Relaxed crystal structures

K6PdSn2 (R-3m), relaxed in r2SCAN:
{"group": "R-3m", "cell": {"a": 6.085, "c": 33.137}, "sites": [["K", "6c", 0, 0, 0.1923], ["K", "6c", 0, 0, 0.3091], ["K", "6c", 0, 0, 0.4198], ["Pd", "3a", 0, 0, 0], ["Sn", "6c", 0, 0, 0.0785]]}

Na6PdPb2 (R-3m), relaxed in r2SCAN:
{"group": "R-3m", "cell": {"a": 5.342, "c": 30.84}, "sites": [["Na", "6c", 0, 0, 0.1921], ["Na", "6c", 0, 0, 0.3055], ["Na", "6c", 0, 0, 0.4155], ["Pd", "3a", 0, 0, 0], ["Pb", "6c", 0, 0, 0.0861]]}

Rb6PdSi2 (R-3m), relaxed in r2SCAN:
{"group": "R-3m", "cell": {"a": 6.187, "c": 32.654}, "sites": [["Rb", "6c", 0, 0, 0.1895], ["Rb", "6c", 0, 0, 0.307], ["Rb", "6c", 0, 0, 0.418], ["Pd", "3a", 0, 0, 0], ["Si", "6c", 0, 0, 0.0722]]}

Rb6PdSn2 (R-3m), relaxed in r2SCAN:
{"group": "R-3m", "cell": {"a": 6.369, "c": 34.248}, "sites": [["Rb", "6c", 0, 0, 0.1925], ["Rb", "6c", 0, 0, 0.3102], ["Rb", "6c", 0, 0, 0.4205], ["Pd", "3a", 0, 0, 0], ["Sn", "6c", 0, 0, 0.0763]]}

Rb6PdGe2 (R-3m), relaxed in r2SCAN:
{"group": "R-3m", "cell": {"a": 6.199, "c": 32.98}, "sites": [["Rb", "6c", 0, 0, 0.1896], ["Rb", "6c", 0, 0, 0.3072], ["Rb", "6c", 0, 0, 0.418], ["Pd", "3a", 0, 0, 0], ["Ge", "6c", 0, 0, 0.0736]]}

Rb6PdGe2 (R-3m), relaxed in PBEsol:
{"group": "R-3m", "cell": {"a": 6.138, "c": 32.699}, "sites": [["Rb", "6c", 0, 0, 0.1891], ["Rb", "6c", 0, 0, 0.3071], ["Rb", "6c", 0, 0, 0.4193], ["Pd", "3a", 0, 0, 0], ["Ge", "6c", 0, 0, 0.0738]]}

K6PdPb2 (R-3m), relaxed in r2SCAN:
{"group": "R-3m", "cell": {"a": 6.128, "c": 33.696}, "sites": [["K", "6c", 0, 0, 0.192], ["K", "6c", 0, 0, 0.3093], ["K", "6c", 0, 0, 0.4198], ["Pd", "3a", 0, 0, 0], ["Pb", "6c", 0, 0, 0.0791]]}

K6PdGe2 (R-3m), relaxed in r2SCAN:
{"group": "R-3m", "cell": {"a": 5.908, "c": 31.755}, "sites": [["K", "6c", 0, 0, 0.1899], ["K", "6c", 0, 0, 0.3068], ["K", "6c", 0, 0, 0.4178], ["Pd", "3a", 0, 0, 0], ["Ge", "6c", 0, 0, 0.0763]]}

Na6PdSn2 (R-3m), relaxed in r2SCAN:
{"group": "R-3m", "cell": {"a": 5.314, "c": 30.342}, "sites": [["Na", "6c", 0, 0, 0.1922], ["Na", "6c", 0, 0, 0.3051], ["Na", "6c", 0, 0, 0.4162], ["Pd", "3a", 0, 0, 0], ["Sn", "6c", 0, 0, 0.0851]]}

Na6PdSn2 (R-3m), relaxed in LDA:
{"group": "R-3m", "cell": {"a": 5.185, "c": 29.644}, "sites": [["Na", "6c", 0, 0, 0.1923], ["Na", "6c", 0, 0, 0.3057], ["Na", "6c", 0, 0, 0.4158], ["Pd", "3a", 0, 0, 0], ["Sn", "6c", 0, 0, 0.0858]]}

Na6PdSi2 (R-3m), relaxed in r2SCAN:
{"group": "R-3m", "cell": {"a": 5.13, "c": 28.382}, "sites": [["Na", "6c", 0, 0, 0.1904], ["Na", "6c", 0, 0, 0.3037], ["Na", "6c", 0, 0, 0.4172], ["Pd", "3a", 0, 0, 0], ["Si", "6c", 0, 0, 0.082]]}

K6PdSi2 (R-3m), relaxed in r2SCAN:
{"group": "R-3m", "cell": {"a": 5.897, "c": 31.408}, "sites": [["K", "6c", 0, 0, 0.1898], ["K", "6c", 0, 0, 0.3068], ["K", "6c", 0, 0, 0.4178], ["Pd", "3a", 0, 0, 0], ["Si", "6c", 0, 0, 0.0749]]}

Cs6PdSn2 (R-3m), relaxed in r2SCAN:
{"group": "R-3m", "cell": {"a": 6.622, "c": 35.073}, "sites": [["Cs", "6c", 0, 0, 0.1937], ["Cs", "6c", 0, 0, 0.3104], ["Cs", "6c", 0, 0, 0.421], ["Pd", "3a", 0, 0, 0], ["Sn", "6c", 0, 0, 0.0753]]}

Cs6PdSn2 (R-3m), no spin, relaxed in r2SCAN:
{"group": "R-3m", "cell": {"a": 6.616, "c": 35.083}, "sites": [["Cs", "6c", 0, 0, 0.1932], ["Cs", "6c", 0, 0, 0.3106], ["Cs", "6c", 0, 0, 0.4212], ["Pd", "3a", 0, 0, 0], ["Sn", "6c", 0, 0, 0.0752]]}
